Relaxed point defects in CuInSTe (Cc)

Each is one defect in a periodic cell, named by the atoms that it adds and removes. Nearby atoms may have rearranged, and its site needn't be the most stable one. Unless it was free, the lattice is the bulk crystal's, which may come from another functional.

S in place of one In atom (Cu12In11S13Te12, charge +1), loosely relaxed in r2SCAN+rVV10:
48
Lattice="4.1247 8.2582 -5.8623 -4.1247 8.2582 5.8623 8.2629 4.1291 5.8734" pbc="T T T"
In 2.231 11.262 -2.94
S 4.332 11.437 -1.563
Te 3.999 7.144 -1.534
Te 8.139 11.172 -1.485
Cu 3.966 5.018 -0.005
In 0.208 5.292 0
Cu 8.038 9.02 -0.002
In 4.314 9.431 0.007
Cu 4.013 13.097 -0.023
In 0.141 13.542 0
In 8.443 13.502 -0.007
Te 2.008 1.114 1.344
Te 10.139 9.48 1.419
S 2.223 13.304 1.409
S 2.222 5.153 1.496
Te 6.044 5.32 1.513
S 6.314 9.167 1.493
Te 1.919 9.479 1.469
S 10.483 13.336 1.475
Te 6.077 13.556 1.461
Cu 1.998 3.299 2.822
In -1.865 11.31 2.933
Cu 10.133 11.592 2.906
Cu 1.838 11.652 2.933
In 2.23 7.196 3.01
Cu 5.992 7.464 2.986
In 6.359 11.224 2.955
In 2.291 15.283 2.953
Cu 6.063 15.679 3.006
S 0.101 11.702 4.312
Te 8.126 7.09 4.408
Te 3.969 11.205 4.398
S 8.404 11.462 4.405
Te 8.169 15.303 4.447
S 4.284 15.547 4.433
Te -0.268 7.048 4.463
S 4.262 7.347 4.472
S -0.063 9.116 5.832
Cu 8.089 4.937 5.866
Cu 3.945 9.099 5.939
Cu 8.089 13.15 5.907
In 4.287 13.503 5.917
Te 6.101 9.503 7.352
S 6.343 13.352 7.36
S 2.331 9.076 7.461
In 2.251 11.168 8.743
Cu 5.99 11.636 8.807
S 4.246 11.469 10.277

Te in place of one Cu atom (Cu11In12S12Te13, charge +3), relaxed in r2SCAN+rVV10:
48
Lattice="4.1247 8.2582 -5.8623 -4.1247 8.2582 5.8623 8.2629 4.1291 5.8734" pbc="T T T"
In 2.24 11.271 -2.883
Te 3.982 7.059 -1.452
Te 8.07 11.141 -1.445
S 4.278 11.464 -1.442
In 0.152 5.276 -0.062
Cu 3.901 4.881 -0.03
Cu 8.142 8.994 -0.001
In 4.316 9.398 0.001
Cu 3.946 13.177 0.008
In 8.449 13.387 0.076
In 0.197 13.53 0.058
Te 6.063 5.286 1.34
S 2.164 5.004 1.404
S 6.388 9.259 1.414
Te 1.869 1.209 1.526
Te 1.947 9.453 1.469
Te 10.188 9.487 1.471
S 2.244 13.328 1.502
S 10.481 13.352 1.518
Te 6.037 13.666 1.457
Cu 6.219 7.448 2.726
In 2.218 7.056 2.838
Cu 1.878 3.377 2.941
In -1.864 11.304 2.936
In 6.509 11.285 2.87
Cu 1.909 11.598 2.911
Cu 10.171 11.621 2.948
In 2.24 15.375 2.984
Cu 6.017 15.722 3.009
S 4.46 6.894 4.04
Te 4.053 11.251 4.274
Te -0.14 7.022 4.375
Te 8.137 7.05 4.388
S 0.177 11.447 4.382
S 8.432 11.502 4.427
Te 8.127 15.347 4.423
S 4.28 15.524 4.446
Te 3.488 8.69 5.67
Cu 8.086 4.957 5.926
In 0.042 9.436 5.869
Cu 8.123 13.204 5.893
In 4.379 13.521 5.934
Te 6.076 9.567 7.415
S 6.395 13.345 7.372
S 1.893 9.364 7.646
Cu 6.03 11.702 8.873
In 2.245 11.486 9.006
S 4.324 11.492 10.367

Te in place of one Cu atom (Cu11In12S12Te13, charge +1), loosely relaxed in r2SCAN+rVV10:
48
Lattice="4.1247 8.2582 -5.8623 -4.1247 8.2582 5.8623 8.2629 4.1291 5.8734" pbc="T T T"
In 2.232 11.263 -2.911
S 4.261 11.465 -1.477
Te 3.979 7.072 -1.443
Te 8.068 11.25 -1.41
In 0.179 5.295 -0.123
Cu 3.904 4.891 -0.02
Cu 8.119 9.127 0
In 4.299 9.417 -0.001
Cu 3.894 13.153 -0.013
In 0.163 13.549 0.012
In 8.396 13.492 0.206
Te 6.085 5.296 1.325
S 2.134 5.016 1.399
S 6.36 9.318 1.414
Te 1.923 1.19 1.495
Te 1.942 9.48 1.477
Te 10.184 9.5 1.473
S 2.182 13.334 1.47
S 10.515 13.343 1.513
Te 5.91 13.574 1.502
Cu 6.255 7.484 2.662
In 2.251 7.084 2.814
Cu 1.893 3.35 2.927
In -1.855 11.303 2.927
Cu 1.95 11.628 2.945
In 6.331 11.279 2.98
Cu 10.172 11.628 2.958
In 2.231 15.365 2.963
Cu 5.924 15.647 3.034
S 4.492 6.797 3.921
Te -0.085 7.056 4.391
Te 8.13 7.057 4.366
Te 4.005 11.269 4.426
S 0.169 11.451 4.385
S 8.393 11.517 4.392
Te 8.106 15.36 4.383
S 4.205 15.626 4.48
In 4.387 13.562 5.846
Cu 8.118 4.943 5.905
In 0.147 9.445 5.893
Cu 8.127 13.227 5.871
Te 3.815 8.218 5.968
S 6.382 13.378 7.346
Te 6.101 9.566 7.368
S 1.954 9.284 7.665
Cu 6.085 11.718 8.859
In 2.224 11.449 8.952
S 4.323 11.493 10.308

Te in place of one Cu atom (Cu11In12S12Te13, charge +2, atomic moments summing to 0.7 μB), relaxed in r2SCAN+rVV10:
48
Lattice="4.1247 8.2582 -5.8623 -4.1247 8.2582 5.8623 8.2629 4.1291 5.8734" pbc="T T T"
In 2.252 11.286 -2.898
Te 3.983 7.06 -1.456
Te 8.075 11.17 -1.424
S 4.278 11.461 -1.437
In 0.176 5.262 -0.061
Cu 3.912 4.883 -0.035
Cu 8.153 9 -0.01
In 4.313 9.393 -0.002
Cu 3.947 13.176 0.009
In 0.199 13.531 0.037
In 8.431 13.445 0.071
Te 6.065 5.287 1.342
S 2.175 4.983 1.404
S 6.39 9.252 1.404
Te 1.865 1.192 1.528
Te 1.944 9.44 1.463
Te 10.201 9.486 1.466
S 2.236 13.321 1.498
S 10.461 13.365 1.51
Te 6.019 13.649 1.48
Cu 6.214 7.451 2.724
In 2.184 7.037 2.814
Cu 1.885 3.358 2.95
In -1.871 11.305 2.937
In 6.513 11.265 2.883
Cu 1.908 11.591 2.906
Cu 10.172 11.626 2.941
In 2.244 15.367 2.979
Cu 6.006 15.732 3.004
S 4.418 6.915 4.012
Te 4.039 11.216 4.292
Te -0.125 7.042 4.412
Te 8.13 7.05 4.381
S 0.171 11.443 4.381
S 8.439 11.491 4.427
Te 8.133 15.356 4.404
S 4.276 15.508 4.452
Te 3.429 8.69 5.676
Cu 8.077 4.954 5.927
In 0.051 9.442 5.879
Cu 8.12 13.212 5.874
In 4.382 13.506 5.949
Te 6.163 9.574 7.427
S 6.404 13.351 7.372
S 1.869 9.388 7.674
Cu 6.063 11.699 8.877
In 2.253 11.5 9.018
S 4.339 11.498 10.357

Te in place of one In atom (Cu12In11S12Te13, charge +1), relaxed in r2SCAN+rVV10:
48
Lattice="4.1247 8.2582 -5.8623 -4.1247 8.2582 5.8623 8.2629 4.1291 5.8734" pbc="T T T"
In 2.242 11.267 -2.94
Te 4.006 7.151 -1.545
Te 8.105 11.188 -1.474
S 4.307 11.471 -1.527
Cu 3.93 5.013 -0.041
In 0.197 5.284 -0.013
Cu 8.03 9.045 0
In 4.297 9.442 -0.003
Cu 4.008 13.138 -0.019
In 0.167 13.528 0.015
In 8.453 13.505 0.025
Te 2.018 1.178 1.347
Te 10.134 9.516 1.398
S 2.235 13.315 1.426
S 2.205 5.079 1.465
Te 5.996 5.271 1.488
S 6.294 9.144 1.482
Te 1.914 9.441 1.467
S 10.503 13.336 1.483
Te 6.079 13.51 1.492
Cu 1.934 3.256 2.841
In 2.252 7.118 2.95
Cu 1.823 11.625 2.898
Cu 10.12 11.608 2.924
In 2.289 15.35 2.902
Cu 5.944 7.442 2.955
In 6.334 11.173 2.972
Cu 6.047 15.531 3.097
S -0.023 11.7 4.197
Te -0.159 7.095 4.442
Te 8.072 7.088 4.389
Te 3.918 11.169 4.395
S 8.381 11.454 4.4
S 4.234 7.333 4.478
Te 8.196 15.29 4.47
S 4.237 15.545 4.458
Te 0.512 9.602 5.83
Cu 8.097 4.941 5.867
Cu 8.084 13.132 5.911
In 4.242 13.48 5.891
Cu 3.936 9.073 5.957
S 6.299 13.322 7.317
Te 6.104 9.502 7.358
S 2.385 9.001 7.618
In 6.236 15.424 8.685
Cu 6.044 11.634 8.83
In 2.261 11.203 8.851
S 4.289 11.458 10.295

Cu in place of one S atom (Cu13In12S11Te12, charge +1), loosely relaxed in r2SCAN+rVV10:
48
Lattice="4.1247 8.2582 -5.8623 -4.1247 8.2582 5.8623 8.2629 4.1291 5.8734" pbc="T T T"
In 2.286 11.263 -2.938
S 4.287 11.467 -1.468
Te 3.978 7.036 -1.425
Te 8.107 11.2 -1.448
Cu 3.95 13.239 -0.067
In 0.075 5.342 -0.044
In 4.275 9.4 -0.005
In 8.566 13.528 -0.016
Cu -0.056 0.86 0.08
Cu 3.947 4.86 0.058
Cu 8.085 9.111 0.073
In 0.185 13.658 0.053
S 2.102 5.064 1.427
Te 1.878 9.518 1.418
Te 6.099 13.639 1.363
S 6.297 9.198 1.487
Te 10.202 9.41 1.513
S 2.222 13.342 1.463
S 10.546 13.323 1.526
Te 5.999 5.204 1.571
Cu 1.899 3.307 2.882
In 2.13 7.119 2.854
Cu 6.041 7.453 2.906
In 6.365 11.292 2.9
Cu 10.182 11.576 2.948
Cu 1.774 11.658 2.935
In 2.173 15.42 2.914
In -1.787 11.234 3.063
Cu 5.829 15.398 3.149
S 4.228 7.256 4.29
Te 3.96 11.289 4.32
Te 8.087 15.497 4.315
Te 8.119 7.103 4.415
Te -0.131 7.179 4.438
S 8.37 11.537 4.375
S 4.117 15.571 4.527
S 0.211 11.349 4.551
Cu 4.146 9.081 5.55
Cu 8.042 13.237 5.847
In 4.224 13.517 5.985
In 0.831 9.284 6.184
Te -1.922 9.456 7.252
S 6.321 13.386 7.338
Te 5.899 9.505 7.376
Cu 3.037 8.739 7.741
In 2.263 11.017 8.803
Cu 6.037 11.712 8.849
S 4.277 11.551 10.314

Cu in place of one S atom (Cu13In12S11Te12, charge -1), loosely relaxed in r2SCAN+rVV10:
48
Lattice="4.1247 8.2582 -5.8623 -4.1247 8.2582 5.8623 8.2629 4.1291 5.8734" pbc="T T T"
In 2.219 11.304 -2.85
S 4.299 11.5 -1.454
Te 4.059 7.073 -1.438
Te 8.022 11.305 -1.372
Cu 3.974 4.886 0.027
In 4.293 9.429 0.004
Cu 4.041 13.296 -0.018
In 8.579 13.606 0.024
Cu 8.08 9.158 0.068
In 0.242 13.649 0.127
Cu 0.026 0.901 0.166
S 2.065 5.012 1.333
S 6.313 9.253 1.507
Te 1.931 9.426 1.495
Te 10.196 9.458 1.53
S 2.302 13.384 1.502
Te 6.149 13.905 1.47
Te 5.984 4.988 1.644
S 10.572 13.37 1.577
Cu 6.084 7.381 2.77
In 6.412 11.43 2.838
Cu 1.889 3.297 2.852
In 2.143 6.989 2.863
Cu 1.84 11.657 2.897
In 2.284 15.507 2.902
In -1.866 11.232 3.004
Cu 10.195 11.613 3.001
Cu 6.04 15.726 3.358
S 4.28 7.223 4.18
Te -0.232 7.082 4.268
Te 4.036 11.357 4.257
Te 8.073 7.063 4.402
S 0.162 11.433 4.401
S 8.366 11.501 4.42
Te 8.21 15.359 4.629
S 4.181 15.595 4.584
Cu 3.859 9.081 5.327
In 1.014 9.294 5.728
In 8.199 9.422 5.86
Cu 8.051 13.137 5.983
In 4.15 13.521 6.025
Te -1.756 9.488 7.19
Te 5.659 9.416 7.299
S 6.251 13.307 7.387
Cu 2.893 8.78 7.464
Cu 5.836 11.568 8.825
In 2.2 10.617 9.028
S 4.209 11.533 10.434

Cu in place of one S atom (Cu13In12S11Te12, charge -3), loosely relaxed in r2SCAN+rVV10:
48
Lattice="4.1247 8.2582 -5.8623 -4.1247 8.2582 5.8623 8.2629 4.1291 5.8734" pbc="T T T"
In 2.123 11.363 -2.858
Te 4.08 7.048 -1.465
S 4.277 11.513 -1.506
Te 8.01 11.295 -1.253
Cu 4.065 13.352 -0.094
Cu 0.011 0.999 0.023
Cu 4.174 4.837 0.01
In 4.315 9.429 -0.047
In 8.582 13.666 0.046
Cu 8.097 9.119 0.136
In 0.24 13.642 0.09
In -0.059 5.791 0.479
S 2.379 4.913 1.397
S 2.332 13.376 1.441
S 6.285 9.216 1.511
Te 1.977 9.345 1.468
Te 10.24 9.437 1.545
S 10.617 13.463 1.521
Te 6.148 14.105 1.451
Te 6.093 4.932 1.708
In 6.424 11.495 2.728
Cu 1.87 11.62 2.814
Cu 1.969 3.25 2.876
In 2.23 6.88 2.85
Cu 6.209 7.371 2.857
Cu 10.277 11.686 2.892
In 2.309 15.467 2.888
In -1.949 11.201 3.053
Cu 6.01 15.812 3.51
Te -0.241 7.093 4.16
S 4.326 7.242 4.177
Te 4.052 11.34 4.191
S 8.397 11.604 4.157
S 0.188 11.422 4.324
Te 8.139 7.331 4.553
Te 8.189 15.289 4.741
S 4.127 15.542 4.66
Cu 3.673 9.078 5.274
In 0.907 9.304 5.704
Cu 8.061 12.93 5.992
In 4.196 13.419 6.045
Te -1.818 9.444 7.18
Te 5.261 9.349 7.343
Cu 2.717 8.62 7.407
S 6.284 13.25 7.409
Cu 5.73 11.507 8.814
In 2.106 10.471 9.019
S 4.119 11.528 10.424

Cu in place of one Te atom (Cu13In12S12Te11, charge +1), relaxed in r2SCAN+rVV10:
48
Lattice="4.1247 8.2582 -5.8623 -4.1247 8.2582 5.8623 8.2629 4.1291 5.8734" pbc="T T T"
In 2.223 11.243 -2.91
Te 4.091 7.085 -1.587
Te 8.12 11.138 -1.493
S 4.311 11.383 -1.517
Cu 4.009 4.975 -0.023
In 0.141 5.295 0.038
Cu 8.073 8.959 -0.005
In 4.351 9.335 0.025
Cu 3.966 13.13 -0.021
In 0.178 13.462 0.02
In 8.441 13.49 0.014
Cu 1.722 1.45 1.365
S 2.235 5.083 1.423
Te 1.943 9.444 1.438
Te 6.066 13.543 1.448
Te 6.085 5.323 1.485
S 6.375 9.128 1.523
Te 10.164 9.408 1.459
S 10.474 13.263 1.548
S 2.218 13.352 1.468
In 2.23 15.686 2.604
In -1.809 11.228 2.932
In 6.375 11.218 2.938
Cu 1.912 11.597 2.914
Cu 5.996 15.731 2.904
Cu 1.929 3.509 2.965
In 2.245 7.152 2.996
Cu 6.104 7.408 3.017
Cu 10.166 11.517 2.996
S 4.182 15.599 4.28
Te -0.15 7.103 4.446
S 4.305 7.301 4.438
Te 4.002 11.192 4.396
S 8.395 11.439 4.426
Te 8.09 15.299 4.376
Te 8.267 6.984 4.55
S 0.169 11.445 4.453
In 4.285 13.582 5.796
Cu 7.955 4.813 5.877
Cu 3.928 9.04 5.869
Cu 8.084 13.171 5.886
In -0.068 9.432 6.069
S 2.148 9.185 7.302
Te 6.021 9.445 7.347
S 6.309 13.326 7.32
In 2.267 11.219 8.78
Cu 6.053 11.61 8.8
S 4.298 11.405 10.293

Cu in place of one Te atom (Cu13In12S12Te11, charge -1), relaxed in r2SCAN+rVV10:
48
Lattice="4.1247 8.2582 -5.8623 -4.1247 8.2582 5.8623 8.2629 4.1291 5.8734" pbc="T T T"
In 2.216 11.214 -2.925
Te 4.042 7.047 -1.486
Te 8.136 11.165 -1.504
S 4.302 11.413 -1.528
Cu 3.952 13.237 -0.153
Cu 8.063 8.935 -0.063
Cu 4.052 4.898 -0.012
In 4.362 9.337 -0.008
In 0.164 13.388 0.016
In 8.369 13.509 -0.002
In 0.206 5.263 0.069
Cu 12.162 12.782 0.29
Cu 1.691 1.711 0.933
S 2.238 13.497 1.349
Te 1.976 9.521 1.43
Te 6.002 13.535 1.434
S 2.288 5.117 1.465
Te 6.144 5.302 1.501
S 6.391 9.13 1.53
Te 10.14 9.37 1.469
S 10.342 13.242 1.545
In 1.715 15.971 2.233
Cu 2.04 11.765 2.781
In 6.385 11.226 2.938
Cu 5.901 15.747 2.903
Cu 1.926 3.509 2.957
In 2.249 7.215 2.991
Cu 6.092 7.388 2.997
In -1.762 11.207 2.979
Cu 10.155 11.491 3.008
S 4.002 15.651 4.143
S 0.317 11.551 4.262
Te 8.047 15.264 4.326
S 4.333 7.336 4.444
Te 4.025 11.262 4.389
Te -0.072 7.294 4.491
S 8.383 11.404 4.453
Te 8.404 6.848 4.749
In 4.293 13.73 5.71
Cu 4.008 9.101 5.857
Cu 8.1 13.171 5.895
In -0.014 9.787 6.194
S 2.25 9.189 7.311
S 6.292 13.342 7.304
Te 6.088 9.453 7.365
In 2.321 11.187 8.792
Cu 6.109 11.629 8.835
S 4.313 11.354 10.306

Cu in place of one Te atom (Cu13In12S12Te11, charge -3), loosely relaxed in r2SCAN+rVV10:
48
Lattice="4.1247 8.2582 -5.8623 -4.1247 8.2582 5.8623 8.2629 4.1291 5.8734" pbc="T T T"
In 2.244 11.403 -2.915
Te 4.008 7.002 -1.489
S 4.285 11.498 -1.445
Te 8.171 11.303 -1.348
Cu 4.162 4.738 -0.209
Cu 3.924 13.359 -0.109
Cu 8.046 9.033 -0.014
In 4.184 9.359 0.002
In 0.152 13.536 0.009
In 8.528 13.715 0.069
In 0.603 5.382 0.329
S 2.549 3.489 0.937
Cu 1.896 1.472 1.413
Te 6.014 5.391 1.446
S 6.279 9.24 1.443
S 2.205 13.416 1.41
Te 6.055 13.653 1.393
Te 10.145 9.445 1.47
Te 1.945 9.196 1.559
S 10.519 13.374 1.606
In 2.028 15.773 2.542
Cu 2.026 11.557 2.667
In 6.384 11.314 2.908
Cu 6.001 15.781 2.937
In 2.237 6.403 2.973
Cu 5.998 7.545 2.967
In -1.947 11.221 2.978
Cu 10.12 11.588 3.005
Cu 1.963 3.644 3.092
S 0.267 11.368 4.091
S 4.098 15.69 4.234
Te 3.98 11.29 4.345
Te 8.074 7.168 4.426
Te -0.204 7.338 4.445
S 8.326 11.481 4.39
Te 8.11 15.335 4.414
S 4.285 7.454 4.485
Cu 7.951 5.033 5.836
In 4.233 13.693 5.752
Cu 3.972 9.184 5.903
Cu 8.112 13.175 5.916
In 0.065 9.632 6.023
Te 6.078 9.55 7.319
S 6.239 13.371 7.267
S 2.23 9.296 7.377
In 2.243 11.337 8.831
Cu 5.982 11.68 8.807
S 4.251 11.522 10.337

Cu in place of one Te atom (Cu13In12S12Te11, charge -2, atomic moments summing to 0.7 μB), loosely relaxed in r2SCAN+rVV10:
48
Lattice="4.1247 8.2582 -5.8623 -4.1247 8.2582 5.8623 8.2629 4.1291 5.8734" pbc="T T T"
In 2.236 11.386 -2.906
Te 4.028 7.039 -1.505
S 4.274 11.508 -1.429
Te 8.147 11.293 -1.341
Cu 4.18 4.783 -0.233
Cu 3.941 13.343 -0.062
Cu 8.044 9.029 -0.001
In 4.228 9.365 0.024
In 0.16 13.538 0.024
In 8.487 13.693 0.083
In 0.561 5.343 0.341
S 2.616 3.558 0.989
Cu 1.897 1.52 1.347
Te 6.051 5.389 1.446
S 2.208 13.452 1.43
S 6.303 9.213 1.482
Te 1.955 9.261 1.541
Te 10.146 9.462 1.471
Te 6.058 13.621 1.451
S 10.506 13.365 1.595
In 2.071 15.824 2.542
Cu 2.046 11.594 2.691
In 2.135 6.531 2.866
In -1.941 11.235 2.944
Cu 5.993 15.782 2.944
Cu 6.007 7.507 3.005
In 6.41 11.275 2.953
Cu 10.122 11.596 3.01
Cu 1.926 3.636 3.101
S 0.269 11.384 4.087
S 4.108 15.686 4.251
Te -0.21 7.302 4.45
S 4.201 7.393 4.422
Te 3.992 11.28 4.353
S 8.37 11.452 4.446
Te 8.106 15.352 4.416
Te 8.107 7.163 4.467
In 4.253 13.677 5.746
Cu 7.945 4.987 5.831
Cu 3.91 9.131 5.861
Cu 8.124 13.189 5.915
In 0.07 9.637 5.958
Te 6.065 9.513 7.28
S 6.255 13.375 7.266
S 2.177 9.284 7.36
In 2.226 11.327 8.829
Cu 5.993 11.656 8.773
S 4.258 11.5 10.312

Cu in place of one In atom (Cu13In11S12Te12, charge -2), loosely relaxed in r2SCAN+rVV10:
48
Lattice="4.1247 8.2582 -5.8623 -4.1247 8.2582 5.8623 8.2629 4.1291 5.8734" pbc="T T T"
In 2.248 11.242 -2.935
Te 4.021 7.067 -1.468
Te 8.12 11.211 -1.481
S 4.263 11.467 -1.458
Cu 3.963 4.864 -0.019
In 0.18 5.259 0.018
Cu 8.086 9.054 0.007
In 4.275 9.404 0.005
Cu 3.922 13.248 -0.037
In 8.446 13.538 -0.005
In 0.199 13.555 0.007
Te 2.087 1.214 1.339
S 2.21 5.069 1.469
Te 6.049 5.289 1.481
S 6.32 9.199 1.469
Te 1.931 9.429 1.485
Te 10.198 9.399 1.478
S 2.197 13.305 1.503
S 10.477 13.314 1.472
Te 6.054 13.573 1.452
Cu 1.87 3.279 2.88
Cu 6.009 7.46 2.92
In 6.37 11.256 2.945
Cu 10.183 11.574 2.928
In 2.242 15.473 2.851
Cu 5.996 15.774 2.89
In 2.123 7.085 3.02
In -1.777 11.215 3.021
Cu 1.829 11.588 2.983
Te 8.126 7.077 4.377
S 4.249 7.338 4.397
Te 3.998 11.225 4.394
S 8.413 11.449 4.409
Te 8.109 15.342 4.385
S 4.258 15.583 4.397
Te -0.142 7.235 4.537
S 0.161 11.317 4.515
Cu 8.166 4.931 5.917
Cu 3.883 9.059 5.886
Cu 0.233 9.463 5.868
Cu 8.095 13.179 5.886
In 4.305 13.554 5.891
S 2.05 9.181 7.22
Te 6.035 9.444 7.317
S 6.334 13.308 7.361
In 2.252 11.115 8.728
Cu 6.085 11.573 8.854
S 4.25 11.461 10.268

Cu in place of one In atom (Cu13In11S12Te12, charge -1, atomic moments summing to 0.8 μB), loosely relaxed in r2SCAN+rVV10:
48
Lattice="4.1247 8.2582 -5.8623 -4.1247 8.2582 5.8623 8.2629 4.1291 5.8734" pbc="T T T"
In 2.236 11.245 -2.939
Te 4.024 7.049 -1.468
Te 8.113 11.203 -1.476
S 4.27 11.469 -1.467
Cu 3.993 4.849 -0.013
In 0.17 5.265 0.01
Cu 8.086 9.049 0.01
In 4.288 9.397 0.013
Cu 3.947 13.244 -0.041
In 0.196 13.539 0.006
In 8.453 13.536 -0.002
Te 2.067 1.193 1.347
S 2.213 5.068 1.463
Te 6.062 5.292 1.492
S 6.326 9.194 1.472
Te 1.925 9.434 1.472
Te 10.197 9.41 1.477
S 2.218 13.304 1.493
S 10.479 13.312 1.482
Te 6.069 13.579 1.457
Cu 1.876 3.286 2.875
Cu 6.001 7.465 2.928
In 6.374 11.251 2.945
Cu 10.186 11.571 2.934
In 2.257 15.45 2.877
Cu 6 15.788 2.882
In 2.138 7.102 3.013
In -1.811 11.216 2.997
Cu 1.843 11.587 2.971
Te 8.115 7.069 4.386
S 4.246 7.338 4.403
Te 3.999 11.223 4.398
S 8.413 11.45 4.407
Te 8.106 15.333 4.383
S 4.273 15.584 4.399
Te -0.167 7.261 4.547
S 0.161 11.316 4.476
Cu 8.156 4.927 5.915
Cu 3.88 9.065 5.889
Cu 0.196 9.509 5.885
Cu 8.086 13.175 5.881
In 4.303 13.553 5.891
S 2.043 9.193 7.208
Te 6.04 9.45 7.328
S 6.331 13.303 7.359
In 2.243 11.123 8.74
Cu 6.078 11.567 8.852
S 4.247 11.452 10.273

In in place of one S atom (Cu12In13S11Te12, charge +1), relaxed in r2SCAN+rVV10:
48
Lattice="4.1247 8.2582 -5.8623 -4.1247 8.2582 5.8623 8.2629 4.1291 5.8734" pbc="T T T"
In 2.252 11.291 -2.893
Te 3.991 7.045 -1.474
S 4.296 11.449 -1.471
Te 8.086 11.25 -1.45
In 0.1 5.321 -0.053
Cu 3.926 4.898 -0.013
Cu 8.043 9.124 -0.001
In 4.263 9.384 -0.02
Cu 3.929 13.187 -0.034
In 8.513 13.512 0.039
In 0.185 13.653 0.108
Cu -0.098 0.965 0.17
Te 2.131 1.231 1.428
S 2.123 5.032 1.394
Te 6.047 13.665 1.387
Te 5.96 5.189 1.539
S 6.294 9.222 1.455
Te 1.898 9.449 1.457
Te 10.133 9.495 1.465
S 2.236 13.336 1.49
S 10.492 13.369 1.558
Cu 6.033 7.454 2.827
Cu 1.903 3.34 2.902
In 2.15 7.062 2.858
In -1.937 11.29 2.932
In 6.334 11.292 2.903
Cu 1.796 11.616 2.895
In 2.23 15.424 2.909
Cu 10.144 11.611 2.966
Cu 6.031 15.311 3.286
Te -0.237 6.971 4.238
S 4.254 7.165 4.243
Te 3.934 11.258 4.331
Te 8.06 7.096 4.395
S 0.084 11.453 4.364
S 8.34 11.52 4.388
Te 8.202 15.393 4.53
S 4.19 15.573 4.5
Cu 4.398 9.012 5.414
In 0.366 9.284 5.674
Cu 8.045 13.169 5.92
In 4.19 13.516 5.968
Te 5.924 9.501 7.349
S 6.269 13.359 7.338
In 2.609 8.952 7.373
Cu 5.901 11.684 8.81
In 2.365 11.172 9.045
S 4.357 11.618 10.487

In in place of one S atom (Cu12In13S11Te12, charge +3), relaxed in r2SCAN+rVV10:
48
Lattice="4.1247 8.2582 -5.8623 -4.1247 8.2582 5.8623 8.2629 4.1291 5.8734" pbc="T T T"
In 2.327 11.28 -2.919
Te 3.978 7.067 -1.451
Te 8.084 11.189 -1.428
S 4.311 11.469 -1.431
In 0.197 5.323 -0.076
Cu 3.938 4.918 0.005
In 4.288 9.394 0.007
Cu 3.941 13.201 -0.015
In 8.532 13.496 0.045
Cu 8.088 9.087 0.056
In 0.196 13.644 0.098
S 2.166 5.063 1.441
Te 1.903 9.495 1.441
Te 6.072 13.598 1.404
Te 2.023 1.214 1.497
Te 5.986 5.27 1.497
S 6.316 9.182 1.478
Te 10.178 9.501 1.474
S 2.241 13.334 1.491
S 10.528 13.35 1.536
Cu 1.908 3.367 2.931
In 2.176 7.123 2.853
Cu 6.039 7.458 2.912
In 6.356 11.229 2.945
In -1.899 11.302 2.932
Cu 1.824 11.62 2.913
Cu 10.168 11.618 2.957
In 2.219 15.372 2.96
Cu 5.982 15.194 3.334
S 4.257 7.189 4.306
Te -0.152 7.053 4.382
Te 8.117 7.088 4.409
Te 3.944 11.222 4.364
S 0.126 11.483 4.396
S 8.38 11.521 4.377
Te 8.209 15.414 4.449
S 4.176 15.55 4.533
Cu 4.441 9.014 5.514
In 0.216 9.414 5.806
Cu 8.081 13.182 5.886
Cu 8.15 4.987 5.958
In 4.255 13.481 5.974
S 6.335 13.387 7.329
Te 6.07 9.526 7.381
In 2.721 8.774 7.514
Cu 6.06 11.709 8.812
In 2.293 11.342 9.011
S 4.39 11.561 10.364

In in place of one S atom (Cu12In13S11Te12, charge -1), loosely relaxed in r2SCAN+rVV10:
48
Lattice="4.1247 8.2582 -5.8623 -4.1247 8.2582 5.8623 8.2629 4.1291 5.8734" pbc="T T T"
In 2.263 11.33 -2.964
Te 3.971 7.105 -1.447
Te 8.009 11.286 -1.405
S 4.23 11.526 -1.434
Cu 4.005 4.957 0.02
In 0.32 5.325 -0.026
Cu 8.045 9.135 0.001
In 4.253 9.45 -0.007
Cu 3.897 13.28 -0.012
In 8.433 13.577 0.048
In 0.203 13.696 0.03
Te 1.96 1.249 1.445
Te 10.161 9.494 1.421
S 2.261 5.081 1.503
S 6.29 9.201 1.45
Te 1.912 9.438 1.498
S 2.196 13.367 1.518
S 10.455 13.385 1.507
Te 6.001 13.58 1.498
Te 6.045 5.115 1.575
Cu 6.145 7.391 2.765
Cu 1.846 3.353 2.923
In -1.878 11.291 2.899
Cu 1.833 11.622 2.919
Cu 10.168 11.621 2.917
In 2.208 15.466 2.927
In 2.157 7.101 3.01
In 6.325 11.207 2.967
Cu 6.003 15.215 3.414
S 4.377 7.146 4.189
Te 8.141 7.14 4.373
Te -0.194 7.183 4.444
Te 3.935 11.141 4.396
S 0.082 11.541 4.362
S 8.385 11.498 4.364
Te 8.253 15.375 4.54
S 4.144 15.545 4.56
Cu 4.555 8.918 5.5
Cu 8.102 5.052 5.918
Cu 8.104 13.143 5.906
In 0.466 9.585 6.039
In 4.223 13.433 5.981
Te 6.211 9.565 7.302
S 6.329 13.346 7.324
In 2.849 8.638 7.35
In 2.187 10.87 8.923
Cu 5.997 11.697 8.871
S 4.275 11.594 10.352
